Relaxed structures from a DFT study of Ga on Zr's site in HfZrO4 (P-1)

They can include metastable forms and reference structures, such as a clean host or a free molecule. Learned potentials proposed many of the starting structures, and made any amorphous part.

A periodic cell (GaHf12O48Zr11, charge -1), relaxed in DD-RSH-CAM:
72
Lattice="-6.0065 5.1987 -5.2178 -6.0416 -5.2094 -5.2139 -3.3502 0.0228 10.493" pbc="T T T"
O -8.572 -0.928 -7.067
Ga -10.139 0.162 -6.841
Hf -7.381 -2.372 -6.308
Hf -7.426 2.763 -6.3
O -9.145 1.639 -5.978
O -10.926 -1.121 -5.401
O -6.248 1.255 -5.082
O -6.247 -3.945 -5.046
O -11.513 1.436 -4.878
O -8.128 3.488 -4.454
O -8.121 -1.706 -4.438
Hf -9.82 -2.796 -4.111
Hf -9.827 2.351 -4.105
Zr -12.045 -0.17 -3.693
Zr -6.921 -0.244 -3.677
O -8.6 0.899 -3.345
O -5.354 3.817 -2.769
O -5.359 -1.385 -2.726
O -10.501 -1.339 -2.73
O -5.789 1.324 -2.46
O -5.735 -3.948 -2.384
O -10.896 1.329 -2.39
O -12.819 -0.902 -1.802
O -7.662 -0.933 -1.816
O -2.559 -0.926 -1.844
O -7.68 4.283 -1.84
Zr -14.507 0.218 -1.459
Zr -9.317 0.229 -1.466
Zr -4.232 0.231 -1.503
Hf -6.414 2.879 -1.08
Hf -6.43 -2.441 -1.047
O -3.027 1.7 -0.763
O -8.18 -3.508 -0.737
O -8.128 1.714 -0.734
O -10.056 -1.268 -0.103
O -4.925 -1.222 -0.11
O -10.453 1.289 0.192
O -5.342 1.331 0.155
O -12.373 -1.699 0.805
O -7.276 -1.649 0.794
O -7.194 3.539 0.783
Hf -8.936 -2.808 1.124
Hf -8.896 2.407 1.124
Zr -6.041 -0.213 1.537
Zr -0.882 -0.235 1.536
Zr -11.169 -0.216 1.565
O -7.77 -4.285 1.892
O -12.831 0.898 1.887
O -7.715 0.936 1.886
O -2.581 0.932 1.855
O -9.604 -1.335 2.527
O -4.489 -1.338 2.505
O -9.596 3.868 2.515
O -10.07 -3.853 2.808
O -10.034 1.345 2.799
O -4.901 1.352 2.767
O -6.789 -0.903 3.418
Zr -3.342 0.238 3.721
Zr -8.476 0.232 3.757
Hf -5.587 -2.381 4.175
Hf -5.578 2.841 4.151
O -7.284 -3.504 4.505
O -7.271 1.706 4.484
O -9.156 -1.259 5.146
O -4.024 -1.256 5.118
O -9.165 3.928 5.127
O -4.461 1.285 5.387
O -6.338 -1.697 6.043
Hf -8.027 -2.842 6.403
Hf -8.035 2.398 6.354
Zr -5.143 -0.211 6.781
O -6.834 0.917 7.104

A periodic cell (GaHf12O48Zr11, charge -2, net moment 1 μB), relaxed in DD-RSH-CAM:
72
Lattice="-6.0065 5.1987 -5.2178 -6.0416 -5.2094 -5.2139 -3.3502 0.0228 10.493" pbc="T T T"
O -8.444 -0.9 -7.061
Ga -9.964 0.236 -6.802
Hf -7.362 -2.407 -6.3
Hf -7.369 2.817 -6.283
O -9.043 1.741 -5.954
O -6.253 -3.962 -5.151
O -11.001 -1.372 -5.181
O -6.241 1.252 -5.077
O -11.497 1.397 -4.9
O -8.112 -1.735 -4.415
O -8.114 3.513 -4.431
Hf -9.855 -2.799 -4.106
Hf -9.811 2.363 -4.117
Zr -12.028 -0.212 -3.686
Zr -6.916 -0.25 -3.67
O -8.603 0.885 -3.35
O -5.455 3.75 -2.784
O -10.467 -1.341 -2.654
O -5.306 -1.328 -2.721
O -5.983 -3.759 -2.619
O -10.895 1.327 -2.393
O -5.794 1.301 -2.45
O -12.805 -0.904 -1.796
O -7.644 -0.923 -1.805
O -2.524 -0.883 -1.83
O -7.679 4.315 -1.794
Zr -14.503 0.223 -1.485
Zr -9.326 0.218 -1.467
Zr -4.241 0.214 -1.497
Hf -6.429 -2.458 -1.076
Hf -6.432 2.862 -1.063
O -8.196 -3.493 -0.754
O -3.047 1.725 -0.78
O -8.141 1.707 -0.733
O -10.052 -1.261 -0.073
O -4.907 -1.269 -0.112
O -5.353 1.24 0.151
O -10.463 1.285 0.182
O -12.373 -1.696 0.831
O -7.265 -1.664 0.796
O -7.284 3.562 0.793
Hf -8.927 -2.812 1.12
Hf -8.912 2.407 1.126
Zr -6.041 -0.232 1.53
Zr -11.157 -0.212 1.565
Zr -0.879 -0.203 1.556
O -2.65 0.862 1.834
O -7.759 -4.291 1.877
O -12.829 0.934 1.856
O -7.722 0.923 1.876
O -4.494 -1.35 2.507
O -9.545 -1.337 2.522
O -9.592 3.883 2.514
O -10.07 -3.844 2.768
O -10.026 1.362 2.797
O -4.934 1.361 2.769
O -6.785 -0.897 3.429
Zr -3.348 0.235 3.715
Zr -8.476 0.233 3.751
Hf -5.589 -2.382 4.176
Hf -5.573 2.834 4.173
O -7.289 -3.494 4.482
O -7.276 1.715 4.48
O -4.04 -1.256 5.117
O -9.127 3.941 5.125
O -9.153 -1.264 5.156
O -4.468 1.29 5.38
O -6.346 -1.688 6.044
Hf -8.068 -2.827 6.375
Hf -8.051 2.396 6.369
Zr -5.157 -0.205 6.773
O -6.836 0.923 7.102

A periodic cell (GaHf12O48Zr11, charge -3), relaxed in DD-RSH-CAM:
72
Lattice="-6.0065 5.1987 -5.2178 -6.0416 -5.2094 -5.2139 -3.3502 0.0228 10.493" pbc="T T T"
O -8.355 -0.914 -7.098
Ga -10.082 0.178 -6.729
Hf -7.352 -2.408 -6.304
Hf -7.36 2.83 -6.273
O -9.009 1.831 -5.933
O -6.243 -3.98 -5.179
O -11.072 -1.465 -5.075
O -6.241 1.246 -5.078
O -11.525 1.425 -4.842
O -8.116 -1.732 -4.414
O -8.105 3.552 -4.412
Hf -9.851 -2.811 -4.092
Hf -9.79 2.368 -4.133
Zr -6.912 -0.256 -3.661
Zr -12.03 -0.214 -3.669
O -8.593 0.886 -3.343
O -5.538 3.671 -2.82
O -6.075 -3.687 -2.696
O -5.282 -1.326 -2.714
O -10.445 -1.338 -2.623
O -10.885 1.314 -2.375
O -5.795 1.265 -2.437
O -12.798 -0.896 -1.787
O -7.632 -0.927 -1.799
O -2.501 -0.854 -1.827
O -7.673 4.33 -1.772
Zr -14.507 0.229 -1.492
Zr -9.329 0.209 -1.46
Zr -4.235 0.209 -1.489
Hf -6.418 -2.467 -1.078
Hf -6.45 2.846 -1.056
O -8.199 -3.483 -0.763
O -3.055 1.742 -0.783
O -8.132 1.699 -0.731
O -10.054 -1.261 -0.058
O -4.897 -1.276 -0.112
O -5.348 1.207 0.152
O -10.446 1.297 0.168
O -12.378 -1.721 0.833
O -7.26 -1.656 0.791
O -7.331 3.584 0.796
Hf -8.92 -2.8 1.121
Hf -8.919 2.406 1.129
Zr -6.034 -0.24 1.53
Zr -11.192 -0.204 1.577
Zr -0.869 -0.198 1.554
O -12.81 0.944 1.733
O -2.667 0.839 1.833
O -7.774 -4.304 1.865
O -7.712 0.926 1.869
O -4.486 -1.353 2.511
O -9.453 -1.341 2.526
O -9.59 3.894 2.506
O -10.079 -3.835 2.753
O -10.014 1.373 2.794
O -4.937 1.367 2.772
O -6.759 -0.874 3.437
Zr -8.477 0.219 3.738
Zr -3.344 0.235 3.717
Hf -5.581 -2.385 4.171
Hf -5.569 2.834 4.184
O -7.31 -3.45 4.424
O -7.277 1.715 4.464
O -4.041 -1.251 5.115
O -9.104 3.943 5.117
O -9.155 -1.261 5.167
O -4.467 1.292 5.375
O -6.342 -1.679 6.039
Hf -8.065 -2.832 6.357
Hf -8.055 2.378 6.36
Zr -5.154 -0.201 6.77
O -6.839 0.916 7.096

A periodic cell (GaHf12O48Zr11, net moment 1 μB), relaxed in DD-RSH-CAM:
72
Lattice="-6.0065 5.1987 -5.2178 -6.0416 -5.2094 -5.2139 -3.3502 0.0228 10.493" pbc="T T T"
O -8.588 -0.942 -7.068
Ga -10.26 -0.031 -6.963
Hf -7.383 -2.377 -6.3
O -9.124 1.535 -6.005
O -10.949 -1.141 -5.421
O -6.259 1.273 -5.09
O -6.248 -3.938 -5.04
O -11.471 1.456 -4.871
O -8.124 3.482 -4.487
O -8.127 -1.71 -4.438
Hf -9.825 -2.797 -4.113
Hf -9.863 2.41 -4.021
Zr -12.04 -0.165 -3.708
Zr -6.926 -0.244 -3.68
O -8.622 0.906 -3.411
O -5.354 3.815 -2.774
O -5.365 -1.392 -2.711
O -10.501 -1.326 -2.743
O -5.783 1.317 -2.464
O -5.748 -3.966 -2.369
O -10.89 1.356 -2.377
O -7.692 4.272 -1.854
O -2.571 -0.993 -1.846
O -12.806 -0.887 -1.81
O -7.668 -0.921 -1.824
Zr -9.331 0.215 -1.475
Zr -4.231 0.218 -1.495
Zr -14.47 0.258 -1.462
Hf -6.444 2.852 -1.079
Hf -6.433 -2.441 -1.038
O -3.021 1.678 -0.757
O -8.172 -3.509 -0.727
O -8.147 1.707 -0.744
O -10.058 -1.261 -0.108
O -4.894 -1.243 -0.095
O -10.46 1.29 0.199
O -5.348 1.319 0.151
O -12.374 -1.693 0.81
O -7.272 -1.635 0.787
O -7.2 3.54 0.778
Hf -8.937 -2.795 1.127
Hf -8.897 2.405 1.12
Zr -6.055 -0.197 1.543
Zr -0.918 -0.225 1.53
Zr -11.17 -0.206 1.57
O -7.749 -4.26 1.895
O -12.845 0.898 1.915
O -7.715 0.94 1.887
O -2.589 0.934 1.863
O -9.611 -1.324 2.53
O -4.488 -1.319 2.532
O -9.573 3.883 2.538
O -10.062 -3.852 2.813
O -10.027 1.367 2.8
O -4.899 1.361 2.771
O -6.793 -0.899 3.419
Zr -3.343 0.251 3.738
Zr -8.478 0.225 3.758
Hf -5.581 2.848 4.149
Hf -5.591 -2.366 4.203
Hf -10.623 2.866 4.175
O -7.275 -3.492 4.525
O -7.275 1.709 4.49
O -4.021 -1.247 5.141
O -9.133 3.951 5.128
O -9.16 -1.25 5.157
O -4.459 1.292 5.393
O -6.344 -1.684 6.052
Hf -8.033 -2.836 6.416
Hf -8.011 2.376 6.36
Zr -5.135 -0.208 6.786
O -6.82 0.91 7.123
